Relaxed surfaces of Zr3Ga2N2 (R-3m)

Miller indices refer to the conventional cell with roughly a = 3.2 Å, c = 34.7 Å. A slab's termination, or an adsorbate's site, needn't be the most stable one. Unless it was free, the lattice is the bulk crystal's, which may come from another functional.

A (0001) slab with CO added as an adsorbate (1 C, 8 Ga, 8 N, 1 O and 12 Zr atoms), relaxed in r2SCAN with the first 16 atoms held:
30
Lattice="6.4361 0 0 -3.2181 5.5738 0 0 0 24.8939" pbc="T T F"
Ga 0 0 6.334
Ga 3.218 0 6.334
Ga -1.609 2.787 6.334
Ga 1.609 2.787 6.334
Zr 0 1.858 8.538
Zr 3.218 1.858 8.538
Zr -1.609 4.645 8.538
Zr 1.609 4.645 8.538
N 1.609 0.929 9.894
N 4.827 0.929 9.894
N 0 3.716 9.894
N 3.218 3.716 9.894
Zr 0 0 11.197
Zr 3.218 0 11.197
Zr -1.609 2.787 11.197
Zr 1.609 2.787 11.197
N -0.002 1.859 12.502
N 3.218 1.858 12.488
N -1.602 4.641 12.482
N 1.607 4.647 12.502
Zr 1.611 0.911 13.847
Zr 0.005 3.713 13.83
Zr 3.234 3.723 13.847
Zr 4.813 0.937 13.896
Ga 6.419 0.01 15.944
Ga 1.891 2.624 16.049
Ga 3.13 0.029 16.103
Ga 4.758 2.848 16.103
C -0.147 3.801 16.957
O 0.852 3.224 17.553

A (0001) slab with CO added as an adsorbate (1 C, 8 Ga, 8 N, 1 O and 12 Zr atoms), relaxed in r2SCAN with the first 16 atoms held:
30
Lattice="6.4361 0 0 -3.2181 5.5738 0 0 0 24.8939" pbc="T T F"
Ga 0 0 6.334
Ga 3.218 0 6.334
Ga -1.609 2.787 6.334
Ga 1.609 2.787 6.334
Zr 0 1.858 8.538
Zr 3.218 1.858 8.538
Zr -1.609 4.645 8.538
Zr 1.609 4.645 8.538
N 1.609 0.929 9.894
N 4.827 0.929 9.894
N 0 3.716 9.894
N 3.218 3.716 9.894
Zr 0 0 11.197
Zr 3.218 0 11.197
Zr -1.609 2.787 11.197
Zr 1.609 2.787 11.197
N 0.003 1.838 12.495
N 3.209 1.863 12.506
N -1.612 4.647 12.489
N 1.627 4.652 12.495
Zr 4.808 0.94 13.819
Zr 0.011 3.71 13.775
Zr 1.62 0.903 13.884
Zr 3.246 3.719 13.884
Ga 6.272 0.095 16.021
Ga 1.513 2.842 15.959
Ga -1.417 2.817 16.114
Ga 0.07 5.392 16.114
C -0.879 4.224 17.684
O -0.874 4.221 18.852

A (0001) slab (8 Ga, 8 N and 12 Zr atoms), relaxed in r2SCAN with the first 16 atoms held:
28
Lattice="6.4361 0 0 -3.2181 5.5738 0 0 0 24.8939" pbc="T T F"
Ga 0 0 6.334
Ga 3.218 0 6.334
Ga -1.609 2.787 6.334
Ga 1.609 2.787 6.334
Zr 0 1.858 8.538
Zr 3.218 1.858 8.538
Zr -1.609 4.645 8.538
Zr 1.609 4.645 8.538
N 1.609 0.929 9.894
N 4.827 0.929 9.894
N 0 3.716 9.894
N 3.218 3.716 9.894
Zr 0 0 11.197
Zr 3.218 0 11.197
Zr -1.609 2.787 11.197
Zr 1.609 2.787 11.197
N -0.017 1.857 12.502
N 3.215 1.86 12.488
N -1.587 4.632 12.496
N 1.601 4.66 12.502
Zr 1.598 0.927 13.819
Zr 3.214 3.726 13.819
Zr 4.786 0.953 13.925
Zr 0.028 3.699 13.861
Ga 6.355 0.047 16.013
Ga 2.45 2.302 16.082
Ga -1.522 3.079 16.124
Ga -0.21 5.352 16.124

A (10-17) slab with CO added as an adsorbate (1 C, 16 Ga, 16 N, 1 O and 24 Zr atoms), relaxed in r2SCAN with the first 28 atoms held:
58
Lattice="6.4361 0 0 -1.609 13.6617 0 0 0 23.1223" pbc="T T F"
N 0 6.832 6.33
N 3.218 6.832 6.33
Zr 1.609 5.312 6.381
Zr 4.827 5.312 6.381
Zr 1.609 8.374 6.691
Zr 4.827 8.374 6.691
N 0 10.041 6.767
N 3.218 10.041 6.767
Ga 1.609 0.423 7.034
Ga 4.827 0.423 7.034
Ga 0 3.018 7.06
Ga 3.218 3.018 7.06
Zr 1.609 11.558 7.056
Zr 4.827 11.558 7.056
Zr 0 6.496 8.678
Zr 3.218 6.496 8.678
N 1.609 8.132 8.814
N 4.827 8.132 8.814
Zr 0 9.725 9.093
Zr 3.218 9.725 9.093
Ga 0 1.515 9.165
Ga 3.218 1.515 9.165
Ga 1.609 4.16 9.203
Ga 4.827 4.16 9.203
N 1.609 11.289 9.234
N 4.827 11.289 9.234
Zr 0 12.83 9.591
Zr 3.218 12.83 9.591
Zr 1.609 7.869 11.043
Zr 4.829 7.873 11.043
Ga 1.498 2.86 11.405
Ga 4.926 2.861 11.406
Ga -0.002 5.445 11.362
N 0.002 9.414 11.41
N 3.218 9.395 11.365
Zr 1.625 10.96 11.548
Zr 4.81 10.956 11.546
Ga 3.224 5.581 11.569
N 0.006 12.55 11.813
N 3.209 12.551 11.824
Zr -0.005 0.5 11.937
Zr 3.214 0.56 11.943
Ga 3.21 3.882 13.401
Ga -0.005 4.054 13.6
Ga 1.424 6.634 13.585
Ga 5.051 6.63 13.578
Zr 0.001 9.195 13.601
Zr 3.22 9.031 13.672
N 1.603 10.682 13.838
N 4.835 10.683 13.836
Zr 0.003 12.333 13.935
Zr 3.214 12.294 13.948
Zr 1.604 1.719 14.231
Zr 4.824 1.707 14.241
N -0.006 0.196 14.286
N 3.218 0.199 14.302
C 3.217 8.379 15.845
O 3.214 8.066 16.952

A (10-17) slab (16 Ga, 16 N and 24 Zr atoms), relaxed in r2SCAN with the first 28 atoms held:
56
Lattice="6.4361 0 0 -1.609 13.6617 0 0 0 23.1223" pbc="T T F"
N 0 6.832 6.33
N 3.218 6.832 6.33
Zr 1.609 5.312 6.381
Zr 4.827 5.312 6.381
Zr 1.609 8.374 6.691
Zr 4.827 8.374 6.691
N 0 10.041 6.767
N 3.218 10.041 6.767
Ga 1.609 0.423 7.034
Ga 4.827 0.423 7.034
Ga 0 3.018 7.06
Ga 3.218 3.018 7.06
Zr 1.609 11.558 7.056
Zr 4.827 11.558 7.056
Zr 0 6.496 8.678
Zr 3.218 6.496 8.678
N 1.609 8.132 8.814
N 4.827 8.132 8.814
Zr 0 9.725 9.093
Zr 3.218 9.725 9.093
Ga 0 1.515 9.165
Ga 3.218 1.515 9.165
Ga 1.609 4.16 9.203
Ga 4.827 4.16 9.203
N 1.609 11.289 9.234
N 4.827 11.289 9.234
Zr 0 12.83 9.591
Zr 3.218 12.83 9.591
Zr 1.604 7.852 11.031
Zr 4.833 7.855 11.028
Ga 1.544 2.874 11.418
Ga 4.866 2.862 11.408
Ga 0.005 5.453 11.388
N 0.002 9.408 11.389
N 3.218 9.39 11.386
Ga 3.224 5.56 11.548
Zr 1.613 10.967 11.53
Zr 4.823 10.965 11.527
N 0.002 12.557 11.806
N 3.211 12.558 11.807
Zr -0.007 0.515 11.943
Zr 3.21 0.548 11.947
Ga 3.209 3.928 13.473
Ga -0.01 4.023 13.578
Ga 1.487 6.628 13.591
Ga 5.014 6.62 13.574
Zr 3.22 9.112 13.56
Zr 0.004 9.157 13.569
N 1.622 10.647 13.854
N 4.821 10.649 13.855
Zr 0.002 12.322 13.932
Zr 3.215 12.304 13.931
Zr 1.605 1.711 14.241
Zr 4.824 1.707 14.244
N -0.004 0.188 14.291
N 3.217 0.191 14.299
